Relaxed surfaces of La2Ir5Ga2 (R-3m)

Miller indices refer to the conventional cell with roughly a = 5.5 Å, c = 36.8 Å. A slab's termination, or an adsorbate's site, needn't be the most stable one. Unless it was free, the lattice is the bulk crystal's, which may come from another functional.

A (0001) slab (4 Ga, 10 Ir and 4 La atoms), relaxed in r2SCAN with the first 8 atoms held:
18
Lattice="5.577 0 0 -2.7885 4.8298 0 0 0 27.7048" pbc="T T F"
La 0 3.22 11.566
Ga 2.788 1.61 11.708
Ga 0 0 11.751
Ir 1.408 0.813 13.707
Ir 4.169 0.813 13.707
Ir 2.788 3.204 13.707
La 0 3.22 15.114
Ir 0 0 15.818
Ga 0 0 7.866
La 0 3.22 8.177
Ir 1.429 0.825 9.744
Ir 4.148 0.825 9.744
Ir 2.788 3.18 9.744
La 2.788 1.61 16.866
Ir 0 1.683 17.841
Ir -1.331 3.989 17.841
Ir 1.331 3.989 17.841
Ga 0 0 19.71

A (0001) slab (4 Ga, 10 Ir and 4 La atoms), relaxed in r2SCAN with the first 7 atoms held:
18
Lattice="5.577 0 0 -2.7885 4.8298 0 0 0 25.7921" pbc="T T F"
La 2.788 1.61 11.609
Ga 0 0 11.751
Ga 0 3.22 11.794
Ir 0 1.594 13.75
Ir -1.408 4.033 13.75
Ir 1.408 4.033 13.75
La 2.788 1.61 15.157
Ga 0 0 7.794
Ga 0 3.22 7.828
La 2.788 1.61 8.118
Ir 0 1.61 9.784
Ir -1.395 4.025 9.784
Ir 1.395 4.025 9.784
Ir 0 3.22 15.758
La 0 0 16.933
Ir 2.788 0.02 17.79
Ir 1.412 2.405 17.79
Ir 4.165 2.405 17.79

A (10-11) slab (24 Ga, 60 Ir and 24 La atoms), relaxed in r2SCAN with the first 46 atoms held:
108
Lattice="11.1539 0 0 -2.7885 12.2147 0 0 0 30.003" pbc="T T F"
La 2.788 5.94 12.14
La 8.365 5.94 12.14
Ir 0 4.547 12.341
Ir 5.577 4.547 12.341
La 2.788 2.423 12.608
La 8.365 2.423 12.608
Ir 0 0.637 12.845
Ir 5.577 0.637 12.845
La 0 11.065 13.083
La 5.577 11.065 13.083
Ir 2.788 8.94 13.349
Ir 8.365 8.94 13.349
La 0 7.548 13.55
La 5.577 7.548 13.55
Ga 0 2.776 14.185
Ga 5.577 2.776 14.185
Ir 1.381 4.863 14.711
Ir 4.196 4.863 14.711
Ir 6.957 4.863 14.711
Ir 9.773 4.863 14.711
Ga 2.788 11.094 14.703
Ga 8.365 11.094 14.703
Ir 1.394 0.955 15.239
Ir 4.183 0.955 15.239
Ir 6.971 0.955 15.239
Ir 9.76 0.955 15.239
Ir 2.788 7.062 15.239
Ir 8.365 7.062 15.239
Ga 2.788 3.031 15.775
Ga 8.365 3.031 15.775
Ir -1.381 9.262 15.767
Ir 1.381 9.262 15.767
Ir 4.196 9.262 15.767
Ir 6.957 9.262 15.767
Ga 0 11.349 16.293
Ga 5.577 11.349 16.293
La 0 6.576 16.928
La 5.577 6.576 16.928
Ir 2.788 5.184 17.129
Ir 8.365 5.184 17.129
La 0 3.06 17.395
La 5.577 3.06 17.395
Ir 2.788 1.273 17.633
Ir 8.365 1.273 17.633
La 2.788 11.701 17.87
La 8.365 11.701 17.87
Ir 8.869 0.048 8.049
Ir 2.749 0.028 8.1
La -0.033 1.848 8.08
La 2.607 12.096 8.095
La 8.294 10.32 8.35
La 8.4 6.656 8.675
Ir -0.267 8.303 8.658
Ir 5.889 8.343 8.654
La 2.716 7.053 8.849
Ga 8.216 2.199 9.22
Ga 2.911 2.266 9.226
Ga 5.433 10.481 9.793
Ga 0.029 10.432 9.856
Ir 9.717 4.122 10.011
Ir 1.441 4.208 10.03
Ir 7.033 4.242 10.079
Ir 4.105 4.301 10.091
Ir 1.375 0.339 10.438
Ir -0.044 6.376 10.371
Ir 5.609 6.439 10.375
Ir 6.976 0.348 10.471
Ir 9.688 0.34 10.55
Ir 4.066 0.346 10.6
Ga 5.548 2.387 10.856
Ir -1.442 8.571 11.016
Ir 1.358 8.582 10.995
Ir 4.189 8.59 10.974
Ir 6.991 8.623 11.014
Ga 0.011 2.37 11.059
Ga 2.779 10.664 11.368
Ga 8.361 10.724 11.486
Ir 0.009 9.589 18.122
Ir 5.565 9.611 18.121
La 8.363 8.149 18.302
La 2.79 8.179 18.261
Ga 8.365 3.42 18.918
Ga 2.787 3.453 19.229
Ir 6.991 5.51 19.434
Ir 9.734 5.514 19.437
Ir 1.375 5.552 19.487
Ir 4.197 5.553 19.48
Ga 0.021 11.769 19.793
Ga 5.558 11.845 19.8
Ir 1.297 1.54 19.86
Ir 4.287 1.546 19.858
Ir 6.912 1.677 20.027
Ir 9.815 1.676 20.023
Ir -0.023 7.704 20.041
Ir 5.604 7.708 20.028
Ir 1.483 9.826 20.369
Ir 4.119 9.84 20.369
Ir -1.479 9.887 20.372
Ir 7.025 9.897 20.37
Ga 0.14 3.658 20.625
Ga 5.438 3.665 20.63
Ga 2.827 11.911 21.013
Ga 8.323 11.947 21.027
La 2.804 7.118 21.591
Ir -0.38 5.801 21.795
Ir 5.94 5.813 21.794
La 8.351 7.486 21.824
La 8.369 3.825 21.884

A (10-14) slab (12 Ga, 30 Ir and 12 La atoms), relaxed in r2SCAN with the first 21 atoms held:
54
Lattice="5.577 0 0 0 13.7141 0 0 0 28.3471" pbc="T T F"
La 0 0.187 11.999
Ir 0 3.421 12.084
Ga 2.788 10.177 12.156
Ir 1.394 8.044 12.379
Ir 4.183 8.044 12.379
Ga 0 5.912 12.601
Ir 2.788 12.667 12.673
La 2.788 2.187 12.759
La 0 10.769 13.665
Ga 2.788 6.706 14.002
Ir 1.408 4.567 14.237
Ir 4.169 4.567 14.237
Ir 0 2.321 14.511
Ir 2.788 9.178 14.511
Ir 1.408 0.076 14.784
Ir 4.169 0.076 14.784
Ga 2.788 11.651 15.019
La 0 7.587 15.357
La 2.788 2.455 16.263
Ir 2.788 5.689 16.348
Ga 0 12.445 16.42
Ga 0 7.845 7.812
Ir 2.788 1.176 7.996
Ga 2.788 3.638 8.24
Ir 1.535 5.914 8.335
Ir 4.042 5.914 8.335
La 0 13.615 8.401
Ir 0 10.186 8.584
La 2.788 9.005 9.131
Ga 0 4.312 9.443
Ir 1.379 2.271 10.054
Ir 4.197 2.271 10.054
Ir 2.788 0.04 10.24
Ir 0 6.92 10.293
Ir 1.373 11.57 10.518
Ir 4.204 11.57 10.518
Ga 0 9.387 10.83
La 2.788 5.421 11.01
Ir 1.386 10.312 16.708
Ir 4.191 10.312 16.708
Ga 2.788 8.173 16.798
Ir 0 1.192 16.942
La 0 4.427 16.922
La 2.788 13.133 17.9
Ir 1.365 6.808 18.395
Ir 4.212 6.808 18.395
Ga 0 8.934 18.386
Ir 2.788 4.549 18.727
Ir 0 11.548 18.785
Ir 1.429 2.328 18.924
Ir 4.148 2.328 18.924
Ga 0 0.211 19.435
La 2.788 9.745 19.394
La 0 4.527 20.226

A (01-12) slab (12 Ga, 30 Ir and 12 La atoms), relaxed in r2SCAN with the first 18 atoms held:
54
Lattice="5.577 0 0 0 12.5289 0 0 0 28.9621" pbc="T T F"
Ga 2.788 11.511 12.488
Ir 1.394 9.426 12.766
Ir 4.183 9.426 12.766
Ga 0 7.34 13.044
La 2.788 3.635 13.725
Ir 1.408 0.71 13.772
Ir 4.169 0.71 13.772
Ir 0 4.999 14.071
Ga 0 11.139 14.055
La 2.788 7.063 14.637
Ir 0 2.541 15.1
Ir 0 8.805 15.1
La 2.788 10.547 15.563
Ir 0 0.083 16.128
Ga 0 6.471 16.145
Ir 1.408 4.372 16.428
Ir 4.169 4.372 16.428
La 2.788 1.446 16.475
Ga 0 0.238 7.892
Ga 2.788 8.531 8.257
Ir 1.286 10.589 8.321
Ir 4.291 10.589 8.321
La 0 4.72 8.94
Ga 2.788 12.437 9.035
Ir 1.324 1.926 9.275
Ir 4.253 1.926 9.275
Ir 2.788 6.35 9.449
La 0 8.325 9.986
Ir 2.788 3.824 10.372
Ir 2.788 10.045 10.46
La 0 11.851 10.913
Ir 2.788 1.334 11.473
Ga 2.788 7.727 11.5
Ir 1.373 5.609 11.702
Ir 4.204 5.609 11.702
La 0 2.723 11.878
Ga 0 10.292 17.14
Ir 1.397 8.194 17.455
Ir 4.18 8.194 17.455
Ga 2.788 6.102 17.718
La 0 2.302 18.267
Ir 1.388 11.962 18.482
Ir 4.189 11.962 18.482
Ir 2.788 3.736 18.661
Ga 2.788 9.828 18.78
La 0 5.64 19.269
Ir 2.788 1.293 19.771
Ir 2.788 7.43 19.805
La 0 9.317 20.105
Ir 2.788 11.392 20.703
Ir 1.287 3.227 20.819
Ir 4.29 3.227 20.819
Ga 2.788 5.273 20.965
La 0 0.433 21.2

A (01-15) slab (24 Ga, 60 Ir and 24 La atoms), relaxed in r2SCAN with the first 40 atoms held:
108
Lattice="11.1539 0 0 2.7885 14.5397 0 0 0 27.7687" pbc="T T F"
La 5.577 13.367 11.842
La 11.154 13.367 11.842
La 2.788 4.737 11.905
La 8.365 4.737 11.905
Ga 5.577 8.464 12.449
Ga 11.154 8.464 12.449
Ir 5.577 5.917 12.67
Ir 11.154 5.917 12.67
Ir 5.577 3.259 12.855
Ir 11.154 3.259 12.855
Ir 4.183 10.529 12.855
Ir 6.971 10.529 12.855
Ir 9.76 10.529 12.855
Ir 12.548 10.529 12.855
Ir 5.577 0.601 13.041
Ir 11.154 0.601 13.041
Ga 2.788 12.593 13.261
Ga 8.365 12.593 13.261
La 2.788 1.781 13.806
La 8.365 1.781 13.806
La 2.788 7.691 13.869
La 8.365 7.691 13.869
Ga 5.577 11.738 14.626
Ga 11.154 11.738 14.626
Ir 1.408 4.567 14.701
Ir 4.169 4.567 14.701
Ir 6.985 4.567 14.701
Ir 9.746 4.567 14.701
Ir 5.577 9.192 14.866
Ir 11.154 9.192 14.866
Ir 4.169 13.817 15.032
Ir 6.985 13.817 15.032
Ir 9.746 13.817 15.032
Ir 12.562 13.817 15.032
Ga 5.577 6.646 15.107
Ga 11.154 6.646 15.107
La 5.577 2.063 15.927
La 11.154 2.063 15.927
La 2.788 10.693 15.864
La 8.365 10.693 15.864
La 5.555 7.402 8.013
La 11.113 1.152 8.088
Ga 8.299 11.122 8.335
Ga 2.824 11.255 8.317
Ir 8.138 8.654 8.775
Ir 3.011 8.76 8.788
Ir 2.907 5.915 8.99
Ir 8.25 5.867 9.014
Ir 9.889 13.013 9.023
Ir 12.421 13.209 8.975
Ir 4.246 13.3 8.961
Ga 2.972 0.842 9.07
Ga 8.132 0.784 9.056
Ir 6.806 13.079 9.062
Ir 2.679 3.425 9.197
Ir 8.482 3.374 9.188
La 11.161 4.771 9.54
La 5.576 4.067 9.623
La 11.16 9.994 9.66
La 5.566 10.421 9.895
Ga 8.37 14.484 10.444
Ir 4.22 7.205 10.749
Ir 1.416 7.28 10.66
Ir 9.729 7.273 10.671
Ga 2.776 14.366 10.711
Ir 6.924 7.199 10.75
Ir 2.733 11.851 10.823
Ir 8.454 11.853 10.876
Ir 1.368 1.961 10.971
Ir 9.779 1.956 10.974
Ir 4.125 1.912 11.064
Ir 7.037 1.91 11.059
Ga 2.82 9.321 11.145
Ga 8.328 9.33 11.119
Ga 2.785 5.76 16.457
Ga 8.368 5.777 16.461
Ir 2.782 3.23 16.633
Ir 8.371 3.266 16.608
Ir 2.798 0.592 16.846
Ir 4.135 7.852 16.811
Ir 7.016 7.862 16.808
Ir 8.353 0.63 16.866
Ir 9.74 7.868 16.909
Ir 12.561 7.852 16.924
Ga 11.157 9.945 17.118
Ir 11.158 12.485 17.056
Ir 5.572 12.594 17.056
Ga 5.573 9.806 17.42
La 11.144 5.09 17.963
La 8.663 13.68 18.033
La 13.647 13.679 18.028
La 5.584 5.312 18.096
Ir 6.869 2.092 18.54
Ir 9.863 2.069 18.54
Ir 1.263 1.973 18.609
Ir 4.324 1.999 18.6
Ir 4.091 11.276 18.715
Ir 7.054 11.284 18.718
Ir 2.695 6.345 18.826
Ir 8.475 6.391 18.835
Ga 3.008 8.953 18.782
Ga 8.133 8.974 18.78
Ir 9.705 10.93 18.804
Ir 12.602 10.926 18.805
Ga 2.789 3.913 19.218
Ga 8.368 3.974 19.23
La 11.141 8.603 19.761
La 5.585 14.523 19.789
